Relaxed structures: amorphous SiO2/HfO2 with an oxide layer of 75% In and 25% Nb

Each slab has the added oxide between SiO2 below and HfO2 above. Learned potentials melted, quenched and relaxed it. DFT then relaxed only its middle, for up to 12 steps.

A slab (Hf24In6Nb2O110Si24), relaxed in r2SCAN:
166
Lattice="10.5 0 0 0 10.5 0 0 0 29" pbc="T T F"
O 7.251 0.693 5.321
O 4.544 0.043 5.405
O 0.292 7.362 5.352
O 9.718 9.804 5.437
O 3.735 7.748 5.546
O 1.915 9.595 5.477
O 5.562 2.706 5.795
O 0.119 4.393 5.77
Si 0.486 8.895 5.921
Si 3.477 9.357 5.927
Si 5.759 1.071 5.958
Si 8.717 0.44 6.053
O 9.642 1.796 6.051
O 4.323 5.068 6.051
Si 0.344 5.976 6.248
Si 3.5 6.407 6.508
Si 5.507 4.121 6.667
O 1.92 6.02 6.726
Si 10.071 3.192 6.764
O 6.832 5.11 6.798
O 9.479 6.137 7.178
O 8.721 3.647 7.529
O 8.28 10.356 7.525
O 5.866 0.78 7.554
O 0.529 8.757 7.556
O 3.595 9.379 7.555
Si 8.234 5.179 7.666
O 4.152 6.838 7.935
O 6.113 8.684 7.941
O 0.654 3.058 7.98
O 5.189 3.599 8.175
Si 6.819 10.139 8.208
Si 4.563 8.34 8.36
O 0.574 0.648 8.552
Si 0.458 9.596 8.928
O 7.827 5.947 8.967
Si 0.678 2.107 9.27
O 9.561 8.943 9.557
Si 5.228 4.129 9.774
O 6.909 10.324 9.833
O 2.1 2.343 9.944
O 4.406 8.254 9.95
O 4.391 5.484 10.143
O 1.527 9.176 10.109
O 9.931 2.312 10.292
O 6.654 4.446 10.538
Si 7.867 5.535 10.503
O 4.61 2.864 10.554
Si 4.129 6.915 10.85
Si 9.083 8.218 10.928
O 9.222 4.882 11.015
Si 3.219 2.312 11.111
O 7.923 7.073 11.108
O 2.523 6.922 11.164
Si 1.503 8.146 11.361
Si 7.261 10.348 11.434
O 10.482 7.506 11.502
O 3.301 0.862 11.77
O 7.862 1.346 11.769
Si 9.418 1.863 11.779
O 8.518 9.399 11.819
O 5.015 7.195 12.158
O 10.424 0.738 12.304
O 2.605 3.277 12.295
O 6.065 9.7 12.329
In 10.086 5.523 12.691
O 1.8 8.82 12.807
O 9.563 3.136 12.893
In 1.769 0.957 13.062
Si 5.502 8.398 13.167
O 1.255 5.275 13.838
O 4.166 8.905 13.962
Hf 2.72 3.929 14.145
O 9.483 6.74 14.184
O 6.459 7.68 14.246
Si 2.59 8.88 14.246
O 4.088 5.168 14.389
Si 9.853 2.926 14.506
O 0.851 2.283 14.603
O 3.624 2.275 14.849
O 8.532 9.178 14.779
O 2.109 10.35 14.776
O 6.052 0.816 15.024
O 8.571 2.205 15.164
O 9.798 4.271 15.401
Nb 8.137 7.49 15.366
O 7.428 5.541 15.51
O 2.244 7.936 15.501
In 0.715 6.244 15.674
In 7.916 0.292 15.758
In 5.394 5.57 15.843
O 6.107 3.353 15.963
Nb 4.949 1.772 16.066
In 1.103 0.878 16.341
Hf 8.038 3.872 16.499
O 9.791 7.336 16.653
O 9.738 0.336 16.878
O 4.63 7.239 16.878
O 4.38 0.082 17.001
O 1.905 5.376 17.094
O 2.245 2.317 17.171
O 7.374 7.64 17.227
Hf 3.384 8.76 17.271
O 7.202 10.433 17.681
O 1.915 10.177 17.918
O 5.766 5.125 17.974
O 8.768 5.168 17.96
O 5.372 2.219 18.096
O 8.787 2.552 18.072
Hf 8.981 7.215 18.509
O 2.123 7.809 18.599
Hf 5.587 7.071 18.723
Hf 8.869 0.546 18.753
Hf 5.481 0.316 18.937
O 4.728 8.905 18.876
Hf 2.015 5.553 19.019
O 9.776 9.065 19.032
Hf 2.085 2.282 19.084
O 0.684 3.76 19.332
O 3.303 3.853 19.307
Hf 5.398 3.82 19.392
Hf 9.145 4.005 19.491
Hf 1.183 9.339 19.505
O 0.358 0.974 19.66
O 3.926 6.322 19.691
O 0.114 6.386 19.654
O 7.326 6.837 19.72
O 7.197 0.965 19.828
O 3.689 1.117 19.765
O 7.244 3.667 19.956
O 1.983 5.064 21.349
O 5.483 5.062 21.346
O 8.98 5.064 21.349
O 1.984 10.314 21.346
O 5.481 10.311 21.347
O 8.98 10.314 21.344
O 1.983 2.34 21.541
O 5.482 2.337 21.542
O 8.981 2.34 21.541
O 1.981 7.589 21.54
O 5.482 7.586 21.541
O 8.981 7.588 21.541
Hf 0.232 1.226 21.828
Hf 3.731 1.223 21.832
Hf 7.231 1.223 21.832
Hf 0.231 6.474 21.832
Hf 3.73 6.473 21.83
Hf 7.231 6.473 21.832
Hf 1.983 3.809 22.932
Hf 5.483 3.808 22.93
Hf 8.982 3.809 22.932
Hf 1.983 9.059 22.928
Hf 5.482 9.057 22.931
Hf 8.982 9.059 22.928
O 0.232 5.102 23.305
O 3.732 5.1 23.303
O 7.229 5.1 23.304
O 3.731 10.35 23.304
O 0.231 10.352 23.298
O 7.232 10.35 23.303
O 0.232 2.661 23.356
O 3.732 2.659 23.359
O 7.232 2.659 23.358
O 0.232 7.912 23.356
O 3.731 7.909 23.355
O 7.232 7.909 23.357

A slab (Hf24In6Nb2O110Si24), relaxed in r2SCAN:
166
Lattice="10.5 0 0 0 10.5 0 0 0 29" pbc="T T F"
O 6.674 5.241 5.212
O 9.338 4.465 5.353
O 8.583 6.984 5.441
O 5.724 2.921 5.456
O 5.652 0.36 5.585
O 0.932 2.723 5.729
O 3.814 4.537 5.667
O 0.122 8.522 5.684
O 7.84 9.416 5.68
Si 8.158 5.497 5.841
O 5.369 8.294 5.832
O 1.144 0.239 5.926
Si 5.435 4.437 5.911
O 3.397 1.702 6.019
O 3.029 6.829 6.048
Si 9.041 8.372 6.098
Si 5.002 1.686 6.202
Si 6.322 9.556 6.246
Si 0.051 3.935 6.306
Si 1.845 1.586 6.429
O 1.177 5.092 6.529
Si 1.333 9.261 6.53
Si 2.759 5.348 6.63
O 2.973 9.179 6.573
Si 4.019 7.942 6.664
O 5.596 4.886 7.473
O 8.157 5.403 7.469
O 5.412 1.902 7.747
O 9.838 3.473 7.701
O 8.956 8.503 7.72
O 6.14 9.698 7.864
O 1.737 1.59 8.049
O 4.577 7.365 8.1
O 0.969 8.95 8.087
O 3.217 5.222 8.212
Si 8.679 4.283 8.519
Si 4.744 5.787 8.526
Si 9.995 9.21 8.732
O 9.903 0.354 8.782
O 7.448 3.324 8.977
Si 6.127 2.318 9.134
Si 0.775 1.173 9.312
Si 5.845 9.918 9.455
O 4.23 9.975 9.516
O 9.4 5.337 9.617
O 6.492 0.883 9.835
O 4.949 3.08 9.958
O 5.196 5.702 10.043
O 9.796 8.222 10.009
O 1.714 0.177 10.203
O 0.208 2.408 10.191
Si 9.514 6.701 10.5
O 2.531 8.147 10.461
O 6.428 8.781 10.545
Si 2.977 9.696 10.508
Si 4.835 4.358 10.954
O 8.066 6.752 11.274
O 3.353 4.67 11.541
In 2.567 6.548 11.636
Si 10.066 2.423 11.725
O 0.198 6.548 11.652
Si 7.032 7.963 11.843
O 9.386 0.987 11.934
O 8.923 3.604 11.927
O 6.013 4.209 11.992
O 3.606 10.089 11.969
O 0.78 2.685 12.731
Hf 7.686 4.851 12.774
O 6.235 6.908 12.847
O 7.672 8.914 12.977
O 3.305 7.831 13.289
Si 0.105 6.482 13.355
Si 3.296 9.493 13.427
O 1.527 5.652 13.498
In 8.521 0.236 13.565
O 9.207 5.844 13.71
O 1.821 10.005 13.836
In 2.077 3.56 13.89
O 0.379 7.882 14.083
O 6.982 1.283 14.38
O 3.839 4.504 14.424
O 6.855 4.214 14.511
O 4.415 9.908 14.514
In 6.603 7.664 14.806
Si 0.711 9.322 14.823
In 3.132 6.522 14.862
O 9.864 10.145 14.978
Hf 5.655 0.635 15.553
Nb 5.4 4.334 15.598
O 5.094 6.347 15.6
O 1.965 2.628 15.69
O 4.821 2.522 15.894
O 6.875 9.414 15.862
O 7.742 6.323 15.978
O 1.524 9.125 16.228
O 1.82 6.131 16.294
Hf 2.83 2.491 17.348
O 3.983 0.574 17.424
O 6.522 4.284 17.353
O 6.548 0.9 17.451
O 3.983 4.361 17.504
O 9.062 0.683 17.693
O 9.024 4.399 17.711
O 6.502 7.717 17.736
O 9.003 7.811 17.683
Nb 7.738 6.093 17.755
Hf 7.676 9.516 17.765
Hf 2.565 9.626 17.848
In 7.935 2.537 17.882
O 3.538 7.767 17.853
Hf 2.571 5.804 18.013
O 1.565 1.067 18.186
O 1.565 3.894 18.327
O 1.029 9.293 19.101
Hf 10.381 0.631 19.162
Hf 5.213 0.83 19.156
Hf 5.267 4.207 19.168
Hf 10.362 4.419 19.192
O 0.991 6.243 19.158
Hf 5.109 7.771 19.175
O 6.382 5.921 19.272
Hf 10.212 7.798 19.253
O 6.328 9.597 19.282
O 6.463 2.551 19.419
O 3.898 2.499 19.525
O 9.499 2.528 19.607
O 3.83 9.608 19.647
O 3.897 5.963 19.684
O 9.018 6.064 19.652
O 9.04 9.528 19.68
O 5.026 0.774 21.307
O 10.277 0.782 21.311
O 5.02 4.277 21.302
O 10.271 4.291 21.308
O 5.027 7.772 21.31
O 10.279 7.796 21.319
O 2.496 0.78 21.503
O 7.746 0.781 21.507
O 2.49 4.28 21.495
O 7.743 4.286 21.502
O 2.497 7.783 21.506
O 7.749 7.785 21.514
Hf 3.607 2.531 21.784
Hf 8.856 2.535 21.788
Hf 3.611 6.029 21.785
Hf 8.861 6.035 21.798
Hf 3.612 9.531 21.79
Hf 8.865 9.535 21.802
Hf 1.023 0.784 22.896
Hf 6.272 0.778 22.895
Hf 1.023 4.284 22.891
Hf 6.268 4.279 22.89
Hf 1.028 7.785 22.901
Hf 6.274 7.778 22.898
O 2.166 2.534 23.314
O 4.971 2.53 23.261
O 7.413 2.532 23.313
O 10.222 2.543 23.262
O 2.172 6.03 23.313
O 4.975 6.023 23.264
O 7.418 6.028 23.323
O 10.23 6.039 23.271
O 2.172 9.535 23.319
O 4.977 9.527 23.268
O 7.418 9.532 23.325
O 10.228 9.543 23.282

A slab (Hf24In6Nb2O110Si24), relaxed in r2SCAN:
166
Lattice="10.5 0 0 0 10.5 0 0 0 29" pbc="T T F"
O 9.456 5.36 5.179
O 6.75 5.894 5.201
O 4.896 7.964 5.175
O 4.37 0.25 5.476
O 0.571 7.324 5.476
O 1.628 4.806 5.561
O 4.18 5.397 5.633
O 2.514 9.02 5.577
Si 5.356 6.507 5.794
O 6.089 2.103 5.942
O 3.513 2.834 5.92
Si 0.357 5.767 5.915
Si 4.083 9.208 5.899
O 0.042 10.028 5.929
Si 8.049 5.33 6.006
Si 1.043 8.726 6.136
Si 3.06 4.377 6.234
Si 4.574 1.642 6.293
O 7.927 3.803 6.514
O 8.487 1.21 6.711
Si 7.349 2.369 6.923
Si 9.803 0.37 7.133
O 8.207 6.273 7.326
O 5.62 6.753 7.377
O 0.142 5.611 7.535
O 4.476 9.098 7.48
O 1.114 8.47 7.728
O 0.369 1.413 7.838
O 4.504 1.344 7.898
O 2.906 4.525 7.857
Si 4.758 7.742 8.314
O 9.441 9.755 8.262
Si 9.351 6.058 8.44
O 6.78 2.412 8.459
O 3.315 7.041 8.48
Si 0.017 8.71 8.886
Si 5.536 1.547 9.097
Si 3.108 5.554 9.09
O 9.661 7.412 9.24
Si 0.14 1.934 9.39
O 8.918 5.071 9.639
O 5.798 0.079 9.725
O 0.381 3.505 9.723
O 5.48 8.042 9.717
O 9.075 1.641 9.834
O 1.786 5.752 9.973
O 4.287 5.187 10.175
O 0.871 9.094 10.171
O 4.9 2.379 10.321
O 1.1 1.218 10.481
Si 5.13 9.367 10.577
Si 9.917 4.387 10.717
O 3.502 9.387 10.777
Si 2.006 9.009 11.308
Si 8.644 1.91 11.396
Si 1.656 5.97 11.568
O 7.069 1.866 11.726
O 9.081 3.44 11.722
Si 5.509 2.356 11.819
Si 4.401 5.178 11.82
O 0.157 5.406 11.759
O 1.937 7.518 11.96
O 5.845 9.401 12.028
Si 0.76 0.962 12.064
O 9.612 0.898 12.234
O 5.22 3.858 12.352
O 2.818 5.118 12.36
O 5.068 6.51 12.417
O 1.524 10.078 12.418
O 4.796 1.241 12.769
O 1.326 2.13 12.993
Si 5.417 10.327 13.306
O 4.284 9.36 14.025
O 6.603 0.101 14.314
In 4.832 7.244 14.273
O 0.639 4.765 14.678
O 7.561 4.543 14.831
In 0.949 2.543 14.885
O 1.109 9.014 14.883
O 4.602 5.133 14.952
O 9.309 0.307 15.287
In 2.482 5.265 15.453
O 3.048 7.22 15.513
In 3.045 9.4 15.647
In 9.396 4.716 15.716
Nb 6.031 4.298 15.806
O 6.033 7.938 15.918
In 7.461 9.673 15.851
O 1.952 0.688 15.984
Nb 0.123 9.893 16.09
O 5.59 2.586 16.229
O 2.467 3.304 16.156
O 9.923 2.789 16.311
O 9.143 8.464 16.309
O 6.222 5.291 17.413
O 8.801 5.493 17.523
O 3.781 8.697 17.604
O 7.251 0.233 17.722
Hf 2.394 1.955 17.679
O 0.769 8.658 17.736
O 0.33 0.665 17.79
O 4.125 0.742 17.765
O 0.777 6.104 17.792
Hf 5.59 7.375 17.826
O 7.622 2.984 17.917
O 3.909 6.106 17.941
Hf 9.463 7.392 18.008
Hf 5.781 2.041 18.237
Hf 9.478 2.226 18.257
Hf 2.331 7.33 18.299
O 7.499 7.873 18.269
O 3.857 3.14 18.471
O 0.939 3.124 18.603
Hf 7.583 4.751 19.188
Hf 0.419 4.861 19.426
O 5.575 8.752 19.421
Hf 7.451 9.667 19.42
Hf 0.564 9.983 19.445
Hf 3.981 10.002 19.361
Hf 4.31 4.795 19.453
O 9.385 8.841 19.504
O 2.276 0.836 19.721
O 5.96 3.557 19.657
O 9.259 3.661 19.682
O 9.298 0.849 19.831
O 5.883 6.107 19.796
O 2.307 8.717 19.762
O 5.79 0.755 19.862
O 2.307 5.847 19.865
O 9.331 6.181 19.851
O 0.557 4.931 21.504
O 4.064 4.932 21.506
O 7.557 4.929 21.507
O 0.557 10.181 21.503
O 4.067 10.181 21.505
O 7.557 10.18 21.508
O 0.556 2.205 21.696
O 4.059 2.206 21.698
O 7.556 2.204 21.704
O 0.558 7.456 21.695
O 4.061 7.456 21.699
O 7.559 7.455 21.701
Hf 2.308 1.092 21.987
Hf 5.807 1.089 21.992
Hf 9.306 1.09 21.99
Hf 2.309 6.342 21.987
Hf 5.81 6.339 21.991
Hf 9.307 6.341 21.989
Hf 0.558 3.676 23.085
Hf 4.059 3.676 23.088
Hf 7.557 3.675 23.091
Hf 0.56 8.926 23.086
Hf 4.062 8.926 23.088
Hf 7.56 8.925 23.09
O 2.306 2.528 23.511
O 5.805 2.525 23.518
O 9.309 2.527 23.515
O 2.307 4.968 23.457
O 5.808 4.966 23.464
O 9.306 4.968 23.462
O 2.309 7.778 23.513
O 5.81 7.775 23.517
O 9.311 7.777 23.513
O 2.31 10.218 23.456
O 5.809 10.216 23.466
O 9.309 10.218 23.463

A slab (Hf24In6Nb2O110Si24), relaxed in r2SCAN:
166
Lattice="10.5 0 0 0 10.5 0 0 0 29" pbc="T T F"
O 3.771 7.743 5.132
O 9.585 5.311 5.235
O 9.933 0.17 5.41
O 9.465 2.635 5.358
O 1.26 6.575 5.409
O 5.697 9.625 5.412
O 1.648 9.165 5.51
O 7.476 1.032 5.773
Si 2.315 7.725 5.828
O 9.752 8.157 5.788
O 6.062 6.858 5.903
Si 5.131 8.196 5.919
Si 10.224 6.617 5.973
Si 9.016 1.282 6.126
O 4.958 1.707 6.109
Si 0.182 9.459 6.126
Si 6.038 0.501 6.235
Si 9.757 3.975 6.164
O 5.662 4.224 6.477
O 0.708 3.971 6.881
Si 4.71 3.021 7.047
O 3.136 3.356 7.075
Si 5.891 5.716 7.077
O 8.655 4.036 7.352
O 2.402 7.455 7.438
O 9.818 6.382 7.545
O 4.741 8.423 7.49
O 9.345 1.273 7.747
O 0.458 9.829 7.702
O 6.136 0.165 7.795
Si 1.774 3.389 7.946
O 4.539 5.926 7.969
O 7.151 5.95 8.066
Si 8.667 5.42 8.186
Si 3.788 7.325 8.245
O 1.317 1.88 8.377
Si 0.189 0.711 8.536
O 5.104 2.772 8.591
O 2.037 4.119 9.392
Si 5.816 10.422 9.357
O 4.205 10.175 9.518
O 9.032 5.373 9.756
O 3.395 7.687 9.764
O 6.649 9.15 9.94
O 0.082 0.262 10.065
Si 5.21 2.594 10.164
O 6.083 1.234 10.32
Si 3.668 9.081 10.581
O 5.909 3.923 10.73
O 3.709 2.502 10.786
Si 2.422 3.502 10.873
O 5.94 6.622 10.995
Si 8.821 6.042 11.205
O 8.186 7.537 11.283
Si 6.401 8.207 11.279
O 2.312 9.665 11.271
Si 0.721 10.052 11.366
O 1.163 2.701 11.461
Si 6.166 5.183 11.689
O 0.047 8.621 11.698
O 4.801 8.75 11.651
O 2.797 4.687 11.92
O 7.774 5.046 12.033
O 10.18 5.903 12.118
O 0.386 0.51 12.617
In 1.262 7.202 12.7
O 6.906 8.969 12.712
Si 0.575 2.127 12.884
O 5.219 5.093 12.982
O 9.689 2.831 13.247
Si 3.625 5.267 13.226
O 3.113 6.801 13.29
In 8.98 8.393 13.251
In 9.32 4.761 13.852
O 1.786 2.137 14.009
O 5.243 0.11 14.244
O 8.337 6.569 14.2
Si 6.317 9.415 14.229
O 0.331 8.13 14.307
O 3.368 4.46 14.613
In 3.279 0.646 14.733
O 0.576 4.471 14.902
O 7.859 9.332 14.908
O 5.747 8.137 15.07
Nb 2.027 3.635 15.685
O 2.557 9.527 15.814
O 6.419 5.868 16.017
Hf 7.671 7.362 15.994
O 2.833 1.952 16.25
O 6.239 2.987 16.252
O 2.504 6.75 16.289
Hf 0.875 7.902 16.265
In 4.111 8.146 16.313
O 9.673 6.773 16.389
Nb 6.166 4.425 17.202
O 1.526 4.166 17.421
O 0.362 9.278 17.644
O 4.239 4.348 17.734
O 4.801 9.604 17.728
O 8.146 4.39 17.773
In 2.78 0.559 18.018
O 7.83 7.051 18.027
O 7.901 9.666 17.994
O 0.825 1.479 18.096
O 8.018 1.658 18.136
O 4.402 7.014 18.069
O 4.582 1.636 18.227
O 0.927 6.777 18.246
Hf 2.807 5.767 18.332
Hf 9.489 5.863 18.293
Hf 9.622 0.351 18.467
Hf 6.267 0.487 18.462
O 6.212 4.095 19.267
O 2.609 9.421 19.299
Hf 1.025 2.975 19.543
Hf 8.044 3.124 19.513
O 9.914 4.254 19.515
Hf 4.409 3.107 19.565
Hf 0.918 8.349 19.605
Hf 4.526 8.338 19.589
Hf 7.805 8.335 19.63
O 2.653 4.288 19.749
O 9.726 9.539 19.94
O 6.152 9.632 19.914
O 2.69 1.762 20.025
O 9.556 6.998 19.996
O 6.3 1.769 20.084
O 9.714 1.755 20.057
O 2.736 7.02 20.053
O 6.177 7.136 20.116
O 0.946 2.938 21.7
O 4.451 2.937 21.693
O 7.95 2.938 21.696
O 0.951 8.189 21.71
O 4.452 8.19 21.71
O 7.954 8.192 21.711
O 0.95 0.411 21.897
O 4.45 0.41 21.896
O 7.95 0.411 21.904
O 0.952 5.663 21.897
O 4.452 5.663 21.893
O 7.951 5.666 21.898
Hf 2.7 1.527 22.18
Hf 6.2 1.526 22.181
Hf 9.699 1.529 22.186
Hf 2.702 6.78 22.191
Hf 6.201 6.781 22.19
Hf 9.702 6.781 22.192
Hf 0.95 4.192 23.284
Hf 4.45 4.19 23.278
Hf 7.949 4.19 23.282
Hf 0.95 9.445 23.292
Hf 4.45 9.444 23.293
Hf 7.95 9.443 23.296
O 2.701 2.899 23.649
O 2.7 0.094 23.714
O 6.197 0.092 23.718
O 9.701 0.093 23.718
O 6.199 2.896 23.651
O 9.697 2.898 23.657
O 2.702 5.339 23.711
O 6.198 5.337 23.711
O 9.7 5.339 23.712
O 6.202 8.148 23.666
O 2.7 8.151 23.664
O 9.703 8.15 23.667

A slab (Hf24In6Nb2O110Si24), relaxed in r2SCAN:
166
Lattice="10.5 0 0 0 10.5 0 0 0 29" pbc="T T F"
O 0.125 0.099 5.117
O 0.422 7.996 5.174
O 2.744 9.601 5.323
O 8.546 9.056 5.42
O 8.246 1.367 5.541
Si 1.164 9.407 5.582
O 7.656 3.997 5.725
O 8.871 6.288 5.684
Si 9.131 0.048 5.823
Si 9.46 7.758 5.904
O 4.395 0.877 6.273
O 6.388 6.367 6.261
O 4.925 8.612 6.338
Si 7.792 2.586 6.531
Si 7.702 5.45 6.46
Si 3.871 9.848 6.508
O 3.899 6.18 6.981
Si 5.206 7.167 7.021
O 3.931 3.467 7.085
O 6.352 2.299 7.184
O 1.158 9.436 7.194
Si 4.771 2.083 7.316
O 9.624 7.905 7.54
O 9.299 10.493 7.453
O 8.867 2.793 7.742
Si 3.706 4.853 7.916
Si 10.282 9.322 8
O 7.91 5.144 8.065
O 3.472 9.816 8.096
O 2.251 5.004 8.615
O 5.641 7.363 8.586
O 4.45 1.598 8.83
Si 8.786 3.986 8.853
O 4.778 5.016 9.184
Si 3.385 0.41 9.274
O 10.265 4.485 9.268
O 1.906 1.07 9.473
O 0.623 6.897 9.552
O 10.336 9.325 9.607
Si 1.083 5.344 9.691
Si 5.429 6.362 9.826
O 8.075 3.36 10.165
Si 10.3 7.934 10.455
O 3.653 9.963 10.565
O 4.367 7.273 10.732
O 10.2 1.968 10.803
O 6.673 6.09 10.809
O 8.767 7.569 10.824
Si 1.253 1.468 10.924
O 7.615 0.975 11.24
Si 8.641 2.241 11.209
O 1.602 5.193 11.2
Si 4.409 8.831 11.424
O 2.373 2.426 11.601
O 5.881 9.479 11.648
O 1.204 0.17 11.843
Si 7.904 6.584 11.763
O 0.571 8.152 11.868
O 5.096 1.556 12.043
Si 6.313 0.507 12.113
O 8.898 5.36 12.184
In 2.985 6.206 12.286
O 4.282 4.51 12.391
O 8.574 2.82 12.735
O 3.63 8.337 12.749
Si 0.429 9.562 12.675
Nb 3.77 2.846 12.873
O 9.413 9.943 13.049
O 7.371 7.175 13.198
Si 8.622 4.301 13.393
O 6.726 0.33 13.706
O 1.325 9.398 14.021
O 7.2 4.742 14.066
O 2.522 3.293 14.152
O 2.442 6.405 14.288
O 9.811 4.291 14.521
Si 6.833 6.299 14.518
O 4.79 2.075 14.612
Hf 8.506 0.078 14.766
In 3.716 7.994 14.838
O 5.322 6.657 14.852
In 1.432 4.708 15.08
O 10.422 0.931 15.213
O 4.466 9.844 15.341
Si 0.709 10 15.395
Nb 5.621 0.722 15.497
O 7.807 1.855 15.618
O 9.813 9.128 15.654
O 7.757 6.496 15.884
In 9.556 2.818 16.097
O 7.171 9.806 16.071
In 9.643 7.25 16.396
O 1.875 9.676 16.402
O 0.765 6.021 16.529
O 0.961 3.283 16.641
O 5.734 1.087 17.47
O 8.623 3.932 17.767
O 5.916 4.354 17.943
O 5.806 7.992 17.937
In 6.886 6.212 18.015
O 3.081 7.886 18.045
O 8.415 7.935 18.005
O 0.53 0.864 18.108
O 3.048 0.951 18.1
O 2.873 4.465 18.101
O 0.53 8.002 18.128
Hf 7.059 9.605 18.147
O 8.249 0.9 18.18
Hf 1.789 2.551 18.307
Hf 6.993 2.624 18.256
Hf 1.84 6.289 18.311
Hf 1.739 9.692 18.421
Hf 4.399 4.441 19.523
O 0.246 5.933 19.496
Hf 4.468 7.942 19.527
Hf 4.365 0.94 19.587
Hf 9.648 0.894 19.599
O 0.245 2.834 19.601
Hf 9.432 4.398 19.615
Hf 9.637 7.922 19.639
O 5.567 9.823 19.571
O 5.525 2.603 19.677
O 5.442 6.161 19.711
O 8.229 6.107 19.948
O 0.267 9.668 19.935
O 3.007 2.678 20.041
O 8.162 2.7 20.039
O 8.245 9.567 19.982
O 3.047 9.657 20.034
O 2.971 6.199 20.051
O 4.128 0.903 21.686
O 9.38 0.905 21.698
O 4.128 4.41 21.691
O 9.379 4.407 21.699
O 4.127 7.903 21.688
O 9.38 7.902 21.698
O 1.601 0.903 21.884
O 6.852 0.905 21.888
O 1.598 4.407 21.878
O 6.853 4.405 21.888
O 1.597 7.901 21.884
O 6.852 7.905 21.891
Hf 2.717 2.656 22.166
Hf 7.97 2.655 22.179
Hf 2.718 6.155 22.171
Hf 7.97 6.157 22.182
Hf 2.716 9.653 22.168
Hf 7.968 9.655 22.18
Hf 0.135 0.903 23.279
Hf 5.378 0.903 23.273
Hf 0.136 4.404 23.28
Hf 5.382 4.405 23.276
Hf 0.133 7.902 23.282
Hf 5.377 7.904 23.277
O 4.085 2.656 23.64
O 4.084 6.163 23.649
O 4.085 9.656 23.641
O 1.282 2.657 23.695
O 6.526 2.655 23.7
O 9.339 2.655 23.653
O 1.282 6.15 23.702
O 6.525 6.153 23.704
O 9.337 6.16 23.659
O 1.283 9.651 23.701
O 6.526 9.655 23.704
O 9.341 9.656 23.651
